Relaxed structures from a DFT study of Cl at the (11-22)[1-100] symmetric tilt grain boundary in hcp Ru

They can include metastable forms and reference structures, such as a clean host or a free molecule. Learned potentials proposed many of the starting structures, and made any amorphous part.

A slab (ClRu176, net moment 0.2 μB), relaxed in r2SCAN with the first 24 atoms held:
177
Lattice="9.3673 5.0477 0 0 10.0955 0 0 0 36.82" pbc="T T F"
Ru 3.11 3.058 16.586
Ru 3.917 5.582 16.586
Ru 8.601 5.582 16.586
Ru 3.11 8.106 16.586
Ru 7.793 8.106 16.586
Ru 3.917 10.629 16.586
Ru 8.601 10.63 16.586
Ru 7.793 13.153 16.586
Ru 0.765 2.327 17.836
Ru 1.579 4.851 17.836
Ru 6.262 4.851 17.836
Ru 0.765 7.375 17.836
Ru 5.448 7.375 17.836
Ru 1.579 9.899 17.836
Ru 6.262 9.899 17.836
Ru 5.448 12.423 17.836
Ru 3.112 3.066 19.086
Ru 3.915 5.59 19.086
Ru 8.599 5.59 19.086
Ru 3.112 8.114 19.086
Ru 7.795 8.114 19.086
Ru 3.915 10.637 19.086
Ru 8.599 10.637 19.086
Ru 7.795 13.161 19.086
Ru 1.539 1.993 6.498
Ru 0.804 4.513 6.497
Ru 5.488 4.513 6.497
Ru 1.539 7.041 6.498
Ru 6.223 7.041 6.498
Ru 0.804 9.56 6.497
Ru 5.488 9.56 6.497
Ru 6.223 12.088 6.498
Ru 3.141 3.807 7.473
Ru 3.887 6.331 7.472
Ru 8.57 6.331 7.472
Ru 3.141 8.855 7.473
Ru 7.825 8.855 7.473
Ru 3.887 11.379 7.472
Ru 8.57 11.379 7.472
Ru 7.825 13.902 7.473
Ru 0.764 3.061 8.645
Ru 5.447 3.061 8.645
Ru 1.58 5.585 8.644
Ru 6.264 5.585 8.644
Ru 0.764 8.108 8.645
Ru 5.447 8.108 8.645
Ru 1.58 10.633 8.644
Ru 6.264 10.633 8.644
Ru 3.132 2.359 9.763
Ru 3.895 4.882 9.761
Ru 8.579 4.882 9.761
Ru 3.132 7.406 9.763
Ru 7.815 7.407 9.763
Ru 3.895 9.93 9.761
Ru 8.579 9.93 9.761
Ru 7.815 12.454 9.763
Ru 0.779 1.607 10.931
Ru 1.565 4.131 10.931
Ru 6.249 4.131 10.931
Ru 0.779 6.655 10.931
Ru 5.463 6.655 10.931
Ru 1.565 9.178 10.931
Ru 6.249 9.178 10.931
Ru 5.463 11.703 10.931
Ru 3.905 3.427 12.053
Ru 3.122 5.951 12.052
Ru 7.805 5.951 12.052
Ru 3.905 8.475 12.053
Ru 8.589 8.475 12.053
Ru 3.122 10.999 12.052
Ru 7.806 10.999 12.052
Ru 8.589 13.523 12.053
Ru 1.561 2.684 13.21
Ru 0.783 5.208 13.21
Ru 5.466 5.208 13.21
Ru 1.561 7.731 13.21
Ru 6.245 7.731 13.21
Ru 0.783 10.256 13.21
Ru 5.466 10.256 13.21
Ru 6.245 12.779 13.21
Ru 3.119 4.49 14.332
Ru 7.803 4.49 14.332
Ru 3.91 7.012 14.333
Ru 8.593 7.012 14.333
Ru 3.119 9.537 14.332
Ru 7.803 9.537 14.332
Ru 3.91 12.06 14.333
Ru 8.593 12.06 14.333
Ru 1.579 1.245 15.513
Ru 0.765 3.768 15.511
Ru 5.448 3.768 15.511
Ru 1.58 6.293 15.513
Ru 6.263 6.293 15.513
Ru 0.765 8.815 15.511
Ru 5.448 8.816 15.511
Ru 6.263 11.34 15.513
Ru 1.581 1.254 20.162
Ru 0.762 3.777 20.164
Ru 5.446 3.777 20.163
Ru 1.581 6.302 20.162
Ru 6.264 6.301 20.162
Ru 0.762 8.825 20.164
Ru 5.446 8.825 20.164
Ru 6.264 11.349 20.162
Ru 3.121 4.497 21.345
Ru 7.804 4.497 21.344
Ru 3.908 7.02 21.341
Ru 8.591 7.02 21.342
Ru 3.121 9.546 21.344
Ru 7.804 9.545 21.344
Ru 3.908 12.069 21.343
Ru 8.592 12.069 21.342
Ru 1.563 2.694 22.461
Ru 0.782 5.218 22.461
Ru 5.466 5.218 22.461
Ru 1.563 7.74 22.46
Ru 6.247 7.74 22.461
Ru 0.782 10.265 22.461
Ru 5.466 10.266 22.461
Ru 6.247 12.788 22.46
Ru 3.906 3.428 23.62
Ru 3.122 5.952 23.62
Ru 7.805 5.951 23.62
Ru 3.906 8.477 23.62
Ru 8.591 8.474 23.619
Ru 3.12 10.999 23.618
Ru 7.806 10.999 23.619
Ru 8.589 13.522 23.619
Ru 0.784 1.63 24.754
Ru 1.56 4.152 24.753
Ru 6.242 4.154 24.754
Ru 0.785 6.678 24.754
Ru 5.467 6.677 24.754
Ru 1.56 9.203 24.751
Ru 6.245 9.201 24.751
Ru 5.468 11.728 24.75
Ru 3.118 2.346 25.894
Ru 3.904 4.869 25.897
Ru 8.59 4.866 25.891
Ru 3.12 7.387 25.893
Ru 7.808 7.392 25.892
Ru 3.908 9.915 25.878
Ru 8.592 9.916 25.889
Ru 7.803 12.44 25.888
Ru 0.79 8.139 27.047
Ru 5.475 8.144 27.043
Ru 6.237 10.664 27.047
Ru 0.796 3.091 27.053
Ru 5.469 3.091 27.055
Ru 1.558 5.614 27.051
Ru 6.238 5.618 27.054
Ru 1.556 10.662 27.053
Ru 3.127 3.792 28.206
Ru 3.914 6.323 28.168
Ru 8.615 6.321 28.176
Ru 3.106 8.842 28.16
Ru 7.788 8.845 28.17
Ru 3.919 11.359 28.162
Ru 8.597 11.373 28.171
Ru 7.783 13.889 28.175
Ru 1.549 2.012 29.341
Ru 0.781 4.542 29.33
Ru 5.493 4.556 29.312
Ru 1.547 7.036 29.336
Ru 6.233 7.059 29.333
Ru 0.802 9.574 29.341
Ru 5.488 9.585 29.338
Ru 6.208 12.113 29.339
Ru 7.842 5.257 30.319
Ru 3.876 7.799 30.312
Ru 8.564 7.782 30.323
Ru 3.147 10.28 30.309
Ru 7.823 10.295 30.317
Ru 8.564 12.824 30.32
Ru 3.892 2.684 30.378
Ru 3.095 5.259 30.365
Cl 3.691 4.043 32.315

A slab (ClRu176, net moment 0.2 μB), relaxed in r2SCAN with the first 24 atoms held:
177
Lattice="9.3673 5.0477 0 0 10.0955 0 0 0 36.82" pbc="T T F"
Ru 3.11 3.058 16.586
Ru 3.917 5.582 16.586
Ru 8.601 5.582 16.586
Ru 3.11 8.106 16.586
Ru 7.793 8.106 16.586
Ru 3.917 10.629 16.586
Ru 8.601 10.63 16.586
Ru 7.793 13.153 16.586
Ru 0.765 2.327 17.836
Ru 1.579 4.851 17.836
Ru 6.262 4.851 17.836
Ru 0.765 7.375 17.836
Ru 5.448 7.375 17.836
Ru 1.579 9.899 17.836
Ru 6.262 9.899 17.836
Ru 5.448 12.423 17.836
Ru 3.112 3.066 19.086
Ru 3.915 5.59 19.086
Ru 8.599 5.59 19.086
Ru 3.112 8.114 19.086
Ru 7.795 8.114 19.086
Ru 3.915 10.637 19.086
Ru 8.599 10.637 19.086
Ru 7.795 13.161 19.086
Ru 1.539 1.994 6.498
Ru 0.804 4.513 6.497
Ru 5.488 4.513 6.497
Ru 1.539 7.041 6.498
Ru 6.223 7.041 6.498
Ru 0.804 9.561 6.497
Ru 5.488 9.561 6.497
Ru 6.223 12.089 6.498
Ru 3.142 3.808 7.473
Ru 3.887 6.332 7.472
Ru 8.57 6.332 7.472
Ru 3.141 8.855 7.473
Ru 7.825 8.855 7.473
Ru 3.887 11.379 7.472
Ru 8.57 11.379 7.472
Ru 7.825 13.903 7.473
Ru 0.764 3.061 8.645
Ru 5.447 3.061 8.645
Ru 1.58 5.585 8.644
Ru 6.264 5.585 8.644
Ru 0.764 8.109 8.645
Ru 5.447 8.109 8.645
Ru 1.58 10.633 8.644
Ru 6.264 10.633 8.644
Ru 3.132 2.359 9.763
Ru 3.895 4.883 9.761
Ru 8.579 4.883 9.761
Ru 3.132 7.407 9.763
Ru 7.815 7.407 9.763
Ru 3.895 9.931 9.761
Ru 8.579 9.931 9.761
Ru 7.815 12.455 9.763
Ru 0.779 1.608 10.931
Ru 1.565 4.131 10.931
Ru 6.249 4.131 10.931
Ru 0.779 6.655 10.931
Ru 5.463 6.655 10.931
Ru 1.565 9.179 10.931
Ru 6.249 9.179 10.931
Ru 5.463 11.703 10.931
Ru 3.905 3.428 12.053
Ru 3.122 5.952 12.052
Ru 7.806 5.952 12.052
Ru 3.905 8.476 12.053
Ru 8.589 8.476 12.053
Ru 3.122 10.999 12.052
Ru 7.806 10.999 12.052
Ru 8.589 13.523 12.053
Ru 1.561 2.684 13.21
Ru 0.783 5.208 13.21
Ru 5.466 5.208 13.21
Ru 1.561 7.732 13.21
Ru 6.245 7.732 13.21
Ru 0.783 10.256 13.21
Ru 5.466 10.256 13.21
Ru 6.245 12.779 13.21
Ru 3.119 4.49 14.332
Ru 7.803 4.49 14.332
Ru 3.91 7.013 14.333
Ru 8.593 7.013 14.333
Ru 3.119 9.538 14.332
Ru 7.803 9.538 14.332
Ru 3.91 12.06 14.333
Ru 8.593 12.06 14.333
Ru 1.579 1.246 15.513
Ru 0.765 3.768 15.511
Ru 5.448 3.768 15.511
Ru 1.58 6.293 15.513
Ru 6.263 6.293 15.513
Ru 0.765 8.816 15.511
Ru 5.448 8.816 15.511
Ru 6.263 11.341 15.513
Ru 1.581 1.254 20.162
Ru 0.763 3.777 20.165
Ru 5.446 3.777 20.163
Ru 1.581 6.301 20.162
Ru 6.264 6.301 20.162
Ru 0.763 8.825 20.163
Ru 5.447 8.825 20.164
Ru 6.264 11.349 20.163
Ru 3.12 4.497 21.344
Ru 7.805 4.498 21.344
Ru 3.908 7.021 21.342
Ru 8.592 7.022 21.342
Ru 3.12 9.545 21.345
Ru 7.804 9.545 21.344
Ru 3.908 12.069 21.343
Ru 8.592 12.068 21.342
Ru 1.563 2.692 22.463
Ru 0.783 5.217 22.46
Ru 5.466 5.217 22.461
Ru 1.564 7.741 22.461
Ru 6.247 7.739 22.461
Ru 0.783 10.265 22.462
Ru 5.465 10.265 22.461
Ru 6.246 12.788 22.46
Ru 3.906 3.426 23.619
Ru 3.123 5.951 23.62
Ru 7.805 5.951 23.62
Ru 3.907 8.475 23.619
Ru 8.59 8.474 23.62
Ru 3.122 10.999 23.622
Ru 7.804 11.001 23.617
Ru 8.59 13.525 23.615
Ru 0.783 1.629 24.756
Ru 1.559 4.153 24.753
Ru 6.243 4.156 24.753
Ru 0.783 6.679 24.751
Ru 5.467 6.679 24.755
Ru 1.561 9.2 24.751
Ru 6.244 9.202 24.753
Ru 5.467 11.726 24.754
Ru 3.12 2.344 25.893
Ru 3.906 4.867 25.89
Ru 8.593 4.869 25.893
Ru 3.119 7.391 25.887
Ru 7.806 7.393 25.896
Ru 3.905 9.917 25.894
Ru 8.591 9.923 25.881
Ru 7.804 12.442 25.883
Ru 5.468 3.091 27.049
Ru 1.553 5.609 27.05
Ru 5.475 8.14 27.046
Ru 6.242 10.664 27.049
Ru 0.793 3.082 27.061
Ru 6.243 5.617 27.05
Ru 0.793 8.145 27.052
Ru 1.556 10.67 27.056
Ru 3.103 3.787 28.175
Ru 3.924 6.311 28.164
Ru 8.594 6.323 28.19
Ru 3.103 8.837 28.175
Ru 7.788 8.846 28.164
Ru 3.907 11.369 28.188
Ru 8.6 11.362 28.162
Ru 7.794 13.887 28.166
Ru 0.791 4.562 29.319
Ru 5.496 4.552 29.342
Ru 1.554 7.047 29.34
Ru 6.238 7.08 29.345
Ru 0.796 9.548 29.316
Ru 5.475 9.599 29.337
Ru 6.226 12.116 29.343
Ru 1.569 2.002 29.37
Ru 3.93 2.741 30.332
Ru 7.804 5.21 30.327
Ru 3.162 5.26 30.315
Ru 3.898 7.756 30.319
Ru 3.177 10.249 30.346
Ru 7.809 10.291 30.312
Ru 8.561 12.803 30.315
Ru 8.533 7.773 30.362
Cl 1.073 2.033 31.766

A slab (ClRu175, net moment 1 μB), relaxed in r2SCAN with the first 24 atoms held:
176
Lattice="9.3673 5.0477 0 0 10.0955 0 0 0 36.82" pbc="T T F"
Ru 3.11 3.058 16.586
Ru 3.917 5.582 16.586
Ru 8.601 5.582 16.586
Ru 3.11 8.106 16.586
Ru 7.793 8.106 16.586
Ru 3.917 10.629 16.586
Ru 8.601 10.63 16.586
Ru 7.793 13.153 16.586
Ru 0.765 2.327 17.836
Ru 1.579 4.851 17.836
Ru 6.262 4.851 17.836
Ru 0.765 7.375 17.836
Ru 5.448 7.375 17.836
Ru 1.579 9.899 17.836
Ru 6.262 9.899 17.836
Ru 5.448 12.423 17.836
Ru 3.112 3.066 19.086
Ru 3.915 5.59 19.086
Ru 8.599 5.59 19.086
Ru 3.112 8.114 19.086
Ru 7.795 8.114 19.086
Ru 3.915 10.637 19.086
Ru 8.599 10.637 19.086
Ru 7.795 13.161 19.086
Cl 2.188 3.77 5.177
Ru 1.494 1.936 6.459
Ru 5.533 4.536 6.495
Ru 6.23 7.047 6.488
Ru 1.567 7.05 6.51
Ru 0.789 9.575 6.536
Ru 5.478 9.564 6.501
Ru 6.236 12.078 6.489
Ru 3.178 3.805 7.453
Ru 8.569 6.342 7.47
Ru 3.912 6.354 7.506
Ru 3.135 8.829 7.479
Ru 7.788 8.843 7.54
Ru 3.863 11.344 7.482
Ru 8.585 11.371 7.529
Ru 7.837 13.899 7.476
Ru 0.761 3.056 8.622
Ru 5.411 3.057 8.615
Ru 1.559 5.596 8.626
Ru 6.271 5.585 8.649
Ru 5.485 8.124 8.64
Ru 6.247 10.656 8.646
Ru 0.765 8.094 8.663
Ru 1.583 10.619 8.67
Ru 3.127 2.369 9.749
Ru 3.89 4.877 9.754
Ru 8.582 4.879 9.772
Ru 3.127 7.397 9.772
Ru 7.818 7.407 9.769
Ru 3.894 9.922 9.768
Ru 8.598 9.924 9.766
Ru 7.812 12.449 9.754
Ru 0.784 1.619 10.915
Ru 1.565 4.134 10.918
Ru 6.241 4.129 10.918
Ru 0.786 6.655 10.928
Ru 5.462 6.657 10.932
Ru 1.566 9.179 10.944
Ru 6.251 9.181 10.942
Ru 5.461 11.701 10.933
Ru 3.906 3.426 12.049
Ru 7.807 10.998 12.05
Ru 8.59 13.511 12.045
Ru 7.805 5.945 12.057
Ru 3.122 5.951 12.054
Ru 3.908 8.476 12.057
Ru 8.589 8.475 12.062
Ru 3.12 11 12.058
Ru 1.561 2.688 13.208
Ru 0.783 5.205 13.206
Ru 5.468 5.207 13.206
Ru 1.56 7.734 13.212
Ru 6.244 7.731 13.211
Ru 0.78 10.263 13.211
Ru 5.465 10.258 13.212
Ru 6.246 12.78 13.211
Ru 3.12 4.491 14.331
Ru 7.805 4.49 14.328
Ru 3.909 7.011 14.333
Ru 8.593 7.013 14.331
Ru 3.12 9.541 14.331
Ru 7.802 9.538 14.333
Ru 3.91 12.061 14.332
Ru 8.594 12.061 14.332
Ru 1.579 1.246 15.512
Ru 0.764 3.768 15.512
Ru 5.447 3.767 15.512
Ru 1.58 6.293 15.515
Ru 6.264 6.292 15.514
Ru 0.764 8.815 15.512
Ru 5.449 8.815 15.512
Ru 6.262 11.341 15.513
Ru 1.581 1.254 20.162
Ru 0.762 3.777 20.164
Ru 5.446 3.777 20.163
Ru 1.581 6.301 20.163
Ru 6.264 6.301 20.162
Ru 0.763 8.825 20.164
Ru 5.446 8.825 20.163
Ru 6.264 11.349 20.163
Ru 3.121 4.498 21.344
Ru 7.804 4.498 21.344
Ru 3.908 7.021 21.343
Ru 8.591 7.021 21.343
Ru 3.121 9.545 21.344
Ru 7.805 9.545 21.344
Ru 3.908 12.069 21.342
Ru 8.592 12.069 21.343
Ru 1.563 2.693 22.461
Ru 0.782 5.217 22.462
Ru 5.466 5.217 22.462
Ru 1.563 7.741 22.461
Ru 6.247 7.74 22.461
Ru 0.782 10.265 22.461
Ru 5.466 10.265 22.462
Ru 6.247 12.788 22.461
Ru 3.906 3.427 23.619
Ru 3.122 5.951 23.62
Ru 7.806 5.951 23.62
Ru 3.906 8.475 23.619
Ru 8.59 8.475 23.619
Ru 3.122 10.999 23.62
Ru 7.806 10.999 23.619
Ru 8.59 13.523 23.618
Ru 0.784 1.631 24.754
Ru 1.559 4.155 24.753
Ru 6.243 4.155 24.753
Ru 0.784 6.679 24.754
Ru 5.467 6.679 24.754
Ru 1.56 9.202 24.753
Ru 6.243 9.202 24.753
Ru 5.467 11.726 24.754
Ru 3.12 2.345 25.89
Ru 3.908 4.868 25.89
Ru 8.592 4.868 25.89
Ru 3.12 7.392 25.89
Ru 7.804 7.392 25.89
Ru 3.908 9.916 25.89
Ru 8.591 9.916 25.89
Ru 7.804 12.44 25.89
Ru 0.791 3.091 27.05
Ru 5.474 3.091 27.05
Ru 1.554 5.615 27.052
Ru 6.237 5.615 27.052
Ru 0.791 8.139 27.05
Ru 5.474 8.139 27.05
Ru 1.554 10.663 27.052
Ru 6.238 10.663 27.052
Ru 3.105 3.794 28.171
Ru 3.923 6.319 28.172
Ru 8.606 6.319 28.172
Ru 3.105 8.842 28.171
Ru 7.789 8.842 28.171
Ru 3.923 11.366 28.172
Ru 8.606 11.366 28.172
Ru 7.789 13.889 28.171
Ru 1.546 2.013 29.343
Ru 0.8 4.538 29.342
Ru 5.484 4.538 29.342
Ru 1.546 7.061 29.343
Ru 6.229 7.061 29.343
Ru 0.8 9.585 29.342
Ru 5.484 9.585 29.342
Ru 6.229 12.109 29.343
Ru 3.88 2.729 30.319
Ru 3.148 5.249 30.32
Ru 7.831 5.249 30.32
Ru 3.88 7.777 30.319
Ru 8.564 7.777 30.319
Ru 3.148 10.297 30.32
Ru 7.832 10.297 30.32
Ru 8.564 12.825 30.319

A slab (ClRu175, net moment 0.9 μB), relaxed in r2SCAN with the first 24 atoms held:
176
Lattice="9.3673 5.0477 0 0 10.0955 0 0 0 36.82" pbc="T T F"
Ru 3.11 3.058 16.586
Ru 3.917 5.582 16.586
Ru 8.601 5.582 16.586
Ru 3.11 8.106 16.586
Ru 7.793 8.106 16.586
Ru 3.917 10.629 16.586
Ru 8.601 10.63 16.586
Ru 7.793 13.153 16.586
Ru 0.765 2.327 17.836
Ru 1.579 4.851 17.836
Ru 6.262 4.851 17.836
Ru 0.765 7.375 17.836
Ru 5.448 7.375 17.836
Ru 1.579 9.899 17.836
Ru 6.262 9.899 17.836
Ru 5.448 12.423 17.836
Ru 3.112 3.066 19.086
Ru 3.915 5.59 19.086
Ru 8.599 5.59 19.086
Ru 3.112 8.114 19.086
Ru 7.795 8.114 19.086
Ru 3.915 10.637 19.086
Ru 8.599 10.637 19.086
Ru 7.795 13.161 19.086
Cl 2.188 3.77 5.177
Ru 1.494 1.936 6.459
Ru 5.533 4.536 6.495
Ru 6.23 7.047 6.488
Ru 1.567 7.05 6.51
Ru 0.789 9.575 6.536
Ru 5.478 9.564 6.501
Ru 6.236 12.078 6.489
Ru 3.178 3.805 7.453
Ru 8.569 6.342 7.47
Ru 3.912 6.354 7.506
Ru 3.135 8.829 7.479
Ru 7.788 8.843 7.54
Ru 3.863 11.344 7.482
Ru 8.585 11.371 7.529
Ru 7.837 13.899 7.476
Ru 0.761 3.056 8.622
Ru 5.411 3.057 8.615
Ru 1.559 5.596 8.626
Ru 6.271 5.585 8.649
Ru 5.485 8.124 8.64
Ru 6.247 10.656 8.646
Ru 0.765 8.094 8.663
Ru 1.583 10.619 8.67
Ru 3.127 2.369 9.749
Ru 3.89 4.877 9.754
Ru 8.582 4.879 9.772
Ru 3.127 7.397 9.772
Ru 7.818 7.407 9.769
Ru 3.894 9.922 9.768
Ru 8.598 9.924 9.766
Ru 7.812 12.449 9.754
Ru 0.784 1.619 10.915
Ru 1.565 4.134 10.918
Ru 6.241 4.129 10.918
Ru 0.786 6.655 10.928
Ru 5.462 6.657 10.932
Ru 1.566 9.179 10.944
Ru 6.251 9.181 10.942
Ru 5.461 11.701 10.933
Ru 3.906 3.426 12.049
Ru 7.807 10.998 12.05
Ru 8.59 13.511 12.045
Ru 7.805 5.945 12.057
Ru 3.122 5.951 12.054
Ru 3.908 8.476 12.057
Ru 8.589 8.475 12.062
Ru 3.12 11 12.058
Ru 1.561 2.688 13.208
Ru 0.783 5.205 13.206
Ru 5.468 5.207 13.206
Ru 1.56 7.734 13.212
Ru 6.244 7.731 13.211
Ru 0.78 10.263 13.211
Ru 5.465 10.258 13.212
Ru 6.246 12.78 13.211
Ru 3.12 4.491 14.331
Ru 7.805 4.49 14.328
Ru 3.909 7.011 14.333
Ru 8.593 7.013 14.331
Ru 3.12 9.541 14.331
Ru 7.802 9.538 14.333
Ru 3.91 12.061 14.332
Ru 8.594 12.061 14.332
Ru 1.579 1.246 15.512
Ru 0.764 3.768 15.512
Ru 5.447 3.767 15.512
Ru 1.58 6.293 15.515
Ru 6.264 6.292 15.514
Ru 0.764 8.815 15.512
Ru 5.449 8.815 15.512
Ru 6.262 11.341 15.513
Ru 1.581 1.254 20.162
Ru 0.762 3.777 20.164
Ru 5.446 3.777 20.163
Ru 1.581 6.301 20.163
Ru 6.264 6.301 20.162
Ru 0.763 8.825 20.164
Ru 5.446 8.825 20.163
Ru 6.264 11.349 20.163
Ru 3.121 4.498 21.344
Ru 7.804 4.498 21.344
Ru 3.908 7.021 21.343
Ru 8.591 7.021 21.343
Ru 3.121 9.545 21.344
Ru 7.805 9.545 21.344
Ru 3.908 12.069 21.342
Ru 8.592 12.069 21.343
Ru 1.563 2.693 22.461
Ru 0.782 5.217 22.462
Ru 5.466 5.217 22.462
Ru 1.563 7.741 22.461
Ru 6.247 7.74 22.461
Ru 0.782 10.265 22.461
Ru 5.466 10.265 22.462
Ru 6.247 12.788 22.461
Ru 3.906 3.427 23.619
Ru 3.122 5.951 23.62
Ru 7.806 5.951 23.62
Ru 3.906 8.475 23.619
Ru 8.59 8.475 23.619
Ru 3.122 10.999 23.62
Ru 7.806 10.999 23.619
Ru 8.59 13.523 23.618
Ru 0.784 1.631 24.754
Ru 1.559 4.155 24.753
Ru 6.243 4.155 24.753
Ru 0.784 6.679 24.754
Ru 5.467 6.679 24.754
Ru 1.56 9.202 24.753
Ru 6.243 9.202 24.753
Ru 5.467 11.726 24.754
Ru 3.12 2.345 25.89
Ru 3.908 4.868 25.89
Ru 8.592 4.868 25.89
Ru 3.12 7.392 25.89
Ru 7.804 7.392 25.89
Ru 3.908 9.916 25.89
Ru 8.591 9.916 25.89
Ru 7.804 12.44 25.89
Ru 0.791 3.091 27.05
Ru 5.474 3.091 27.05
Ru 1.554 5.615 27.052
Ru 6.237 5.615 27.052
Ru 0.791 8.139 27.05
Ru 5.474 8.139 27.05
Ru 1.554 10.663 27.052
Ru 6.238 10.663 27.052
Ru 3.105 3.794 28.171
Ru 3.923 6.319 28.172
Ru 8.606 6.319 28.172
Ru 3.105 8.842 28.171
Ru 7.789 8.842 28.171
Ru 3.923 11.366 28.172
Ru 8.606 11.366 28.172
Ru 7.789 13.889 28.171
Ru 1.546 2.013 29.343
Ru 0.8 4.538 29.342
Ru 5.484 4.538 29.342
Ru 1.546 7.061 29.343
Ru 6.229 7.061 29.343
Ru 0.8 9.585 29.342
Ru 5.484 9.585 29.342
Ru 6.229 12.109 29.343
Ru 3.88 2.729 30.319
Ru 3.148 5.249 30.32
Ru 7.831 5.249 30.32
Ru 3.88 7.777 30.319
Ru 8.564 7.777 30.319
Ru 3.148 10.297 30.32
Ru 7.832 10.297 30.32
Ru 8.564 12.825 30.319
